Relaxed structures from a DFT study of Hf(OMe)4 adsorbed on bare Cu2O(111)

They can include metastable forms and reference structures, such as a clean host or a free molecule. Learned potentials proposed many of the starting structures, and made any amorphous part.

A slab (C4Cu64H12HfO36), relaxed in r2SCAN+rVV10 with the first 48 atoms held:
117
Lattice="11.9648 0 0 -5.9824 10.3618 0 0 0 33" pbc="T T F"
O 3.5 1.739 5
O 9.482 1.739 5
O 0.509 6.92 5
O 6.491 6.92 5
Cu -1.04 2.603 5.627
Cu 4.942 2.603 5.627
Cu -4.031 7.784 5.627
Cu 1.951 7.784 5.627
Cu 3.378 0.077 5.687
Cu 9.361 0.077 5.687
Cu 2.124 2.662 5.716
Cu 8.107 2.662 5.716
Cu 0.387 5.258 5.687
Cu 6.369 5.258 5.687
Cu -0.867 7.843 5.716
Cu 5.116 7.843 5.716
O 0.505 3.472 6.111
O 6.487 3.472 6.111
O -2.486 8.653 6.111
O 3.496 8.653 6.111
Cu -2.011 4.684 6.224
Cu 3.971 4.684 6.224
Cu -5.002 9.865 6.224
Cu 0.98 9.865 6.224
O -0.15 0.395 7.472
O 5.833 0.395 7.472
O -3.141 5.576 7.472
O 2.841 5.576 7.472
Cu 0.05 3.676 7.914
Cu 6.032 3.676 7.914
Cu -2.941 8.857 7.914
Cu 3.041 8.857 7.914
Cu 1.334 1.229 8.211
Cu 4.325 1.218 8.158
Cu 7.316 1.229 8.211
Cu 10.307 1.218 8.158
Cu -1.658 6.41 8.211
Cu 1.334 6.399 8.158
Cu 4.325 6.41 8.211
Cu 7.316 6.399 8.158
Cu 2.772 3.872 8.253
Cu 8.754 3.872 8.253
Cu -0.219 9.053 8.253
Cu 5.763 9.053 8.253
O 2.842 2.11 8.836
O 8.824 2.11 8.836
O -0.149 7.291 8.836
O 5.833 7.291 8.836
O 5.716 3.916 9.726
O 2.707 9.082 9.725
O -0.194 3.735 9.754
O -3.189 8.902 9.753
Cu 1.277 4.703 10.345
Cu -1.729 9.886 10.332
Cu -0.16 1.99 10.393
Cu 5.736 2.207 10.433
Cu -1.692 4.59 10.429
Cu 4.239 4.81 10.388
Cu 2.731 7.38 10.445
Cu 4.248 9.828 10.438
Cu 1.23 9.982 10.391
Cu 7.234 4.683 10.476
Cu -3.178 7.196 10.476
Cu -4.667 9.741 10.474
Cu 2.813 1.857 10.662
Cu 8.616 2.042 10.66
Cu -0.14 7.074 10.659
Cu 5.775 7.258 10.668
O 5.694 0.471 11.031
O 2.719 5.644 11.044
O 11.78 0.265 11.086
O 8.791 5.463 11.133
Cu -1.618 2.807 12.298
O 2.844 1.56 12.496
O 8.576 2.047 12.507
Cu 2.62 4.513 12.546
O -0.06 6.75 12.48
O 5.68 7.253 12.503
Cu -0.377 9.683 12.53
Cu 8.53 0.224 12.798
Cu 7.007 2.985 12.767
Cu 5.544 5.439 12.821
Cu 7.365 7.915 12.844
Cu 4.114 8.188 12.783
Cu 11.433 0.407 12.885
Cu 4.196 2.732 12.923
Cu 0.018 4.959 12.884
Cu -2.848 5.053 12.896
Cu 1.285 7.926 12.906
Cu -2.959 10.129 12.928
Cu 1.332 2.478 13.003
Cu -1.59 7.644 12.994
O 5.541 3.766 13.495
O 2.633 8.932 13.514
O -0.226 3.273 13.591
O -3.059 8.462 13.616
O 11.194 0.821 14.685
O -2.512 4.547 14.657
Hf -1.539 2.732 15.166
H 6.808 2.008 15.446
H 7.529 4.742 15.445
H 4.136 9.553 15.411
H 7.574 0.402 15.472
H -3.419 6.212 15.499
H 5.915 9.421 15.518
C 8.54 5.125 15.609
C 5.061 10.098 15.613
O 8.817 1.987 15.9
C 7.555 1.387 15.957
H 1.368 3.946 16.102
H 11.018 0.132 16.632
H 8.86 4.867 16.622
O -0.493 3.234 16.69
H 7.247 1.257 16.999
C 0.763 3.786 17.004
H 0.633 4.747 17.509
H 1.308 3.113 17.672

A slab (C4Cu64H12HfO36), relaxed in r2SCAN+rVV10 with the first 48 atoms held:
117
Lattice="11.9648 0 0 -5.9824 10.3618 0 0 0 33" pbc="T T F"
O 3.5 1.739 5
O 9.482 1.739 5
O 0.509 6.92 5
O 6.491 6.92 5
Cu -1.04 2.603 5.627
Cu 4.942 2.603 5.627
Cu -4.031 7.784 5.627
Cu 1.951 7.784 5.627
Cu 3.378 0.077 5.687
Cu 9.361 0.077 5.687
Cu 2.124 2.662 5.716
Cu 8.107 2.662 5.716
Cu 0.387 5.258 5.687
Cu 6.369 5.258 5.687
Cu -0.867 7.843 5.716
Cu 5.116 7.843 5.716
O 0.505 3.472 6.111
O 6.487 3.472 6.111
O -2.486 8.653 6.111
O 3.496 8.653 6.111
Cu -2.011 4.684 6.224
Cu 3.971 4.684 6.224
Cu -5.002 9.865 6.224
Cu 0.98 9.865 6.224
O -0.15 0.395 7.472
O 5.833 0.395 7.472
O -3.141 5.576 7.472
O 2.841 5.576 7.472
Cu 0.05 3.676 7.914
Cu 6.032 3.676 7.914
Cu -2.941 8.857 7.914
Cu 3.041 8.857 7.914
Cu 1.334 1.229 8.211
Cu 4.325 1.218 8.158
Cu 7.316 1.229 8.211
Cu 10.307 1.218 8.158
Cu -1.658 6.41 8.211
Cu 1.334 6.399 8.158
Cu 4.325 6.41 8.211
Cu 7.316 6.399 8.158
Cu 2.772 3.872 8.253
Cu 8.754 3.872 8.253
Cu -0.219 9.053 8.253
Cu 5.763 9.053 8.253
O 2.842 2.11 8.836
O 8.824 2.11 8.836
O -0.149 7.291 8.836
O 5.833 7.291 8.836
O 5.725 3.953 9.728
O -0.254 3.742 9.752
O -3.213 8.933 9.755
O 2.752 9.014 9.751
Cu -1.733 9.9 10.327
Cu -0.215 2.019 10.442
Cu 5.74 2.234 10.418
Cu 1.234 4.638 10.412
Cu 4.222 4.774 10.433
Cu 4.275 9.836 10.428
Cu 1.263 9.927 10.373
Cu -1.729 4.624 10.452
Cu 7.241 4.712 10.489
Cu -3.202 7.231 10.498
Cu 2.729 7.305 10.467
Cu -4.686 9.786 10.493
Cu 8.621 2.026 10.644
Cu 2.83 1.931 10.655
Cu -0.175 7.15 10.656
Cu 5.764 7.307 10.662
O 5.737 0.474 10.956
O 11.766 0.306 11.143
O 2.683 5.569 11.107
O 8.772 5.505 11.185
O 2.859 1.781 12.487
O 8.481 1.953 12.47
O -0.162 6.949 12.483
O 5.672 7.375 12.494
Cu -0.379 9.865 12.567
Cu 10.171 2.665 12.692
Cu -0.124 5.114 12.664
Cu 1.288 2.696 12.788
Cu 4.262 2.922 12.838
Cu 7.019 3.024 12.797
Cu 5.577 5.571 12.836
Cu -4.639 8.104 12.844
Cu 8.51 0.172 12.924
Cu 11.148 0.232 12.922
Cu 2.68 4.977 12.885
Cu -2.807 5.133 12.947
Cu 4.096 8.221 12.9
Cu -2.975 10.343 12.892
Cu -1.68 7.862 12.982
Cu 1.238 8.032 12.951
O -0.273 3.427 13.434
O 5.613 3.908 13.509
O -3.126 8.7 13.629
O 2.62 8.902 13.688
H 2.721 4.426 14.521
H 10.735 0.189 14.641
H 0.57 0.682 14.557
O -2.438 4.791 14.765
H 2.207 6.209 14.767
C -0.338 0.648 15.195
C 2.216 5.2 15.213
H 7.509 4.888 15.264
H -3.557 6.426 15.401
Hf -0.731 3.823 15.523
O 0.973 4.781 15.591
C 8.456 5.345 15.563
O -0.68 1.867 15.716
H 2.93 5.218 16.046
H 5.837 10.26 15.97
H 8.649 5.14 16.615
O -1.279 4.18 17.329
C -1.528 4.345 18.687
H -2.46 4.898 18.849
H -1.617 3.373 19.183
H -0.715 4.905 19.162
